Relaxed structures: P4/mmm CoPt(101) on Im-3m W(110)

3 cells of CoPt(101) on 5 of W(110), with [11-1] along [1-13]; the film is strained by −0.3% and −3.5% in the plane and +2.1% along its normal. The learned potential PET-MAD placed the film on the substrate, for up to three pairs of terminations. DFT then relaxed up to 6 Å on each side of the interface, with the rest of the substrate held and the rest of the film rigid, and the same atoms of each slab alone.

The strained slab of P4/mmm CoPt(101) alone (18 Co and 18 Pt atoms), relaxed in r2SCAN+rVV10:
36
Lattice="0.9119 5.1584 0 -6.3832 2.5792 0 0 0 25.6" pbc="T T F"
Pt -4.832 2.099 7.317
Pt -2.4 2.959 7.317
Pt 0.032 3.819 7.317
Co -0.402 1.194 7.405
Co -4.353 4.633 7.405
Co -1.921 5.492 7.405
Pt -1.884 1.461 9.542
Co -3.854 3.165 9.498
Co -1.422 4.025 9.498
Pt -5.835 4.9 9.542
Pt -3.403 5.76 9.542
Co -5.374 7.464 9.498
Co -3.342 1.736 11.722
Co -0.91 2.595 11.722
Pt -5.32 3.461 11.714
Pt -2.888 4.321 11.714
Pt -0.456 5.18 11.714
Co -4.862 6.034 11.722
Co -0.404 1.158 13.907
Pt -4.811 2.018 13.907
Pt -2.379 2.878 13.907
Pt 0.052 3.737 13.907
Co -4.355 4.597 13.907
Co -1.923 5.457 13.907
Pt -1.86 1.41 16.12
Co -3.836 3.13 16.12
Co -1.404 3.989 16.12
Pt -5.812 4.849 16.12
Pt -3.38 5.709 16.12
Co -5.356 7.428 16.12
Co -3.317 1.662 18.333
Co -0.886 2.522 18.333
Pt -5.293 3.382 18.333
Pt -2.861 4.241 18.333
Pt -0.43 5.101 18.333
Co -4.837 5.961 18.333
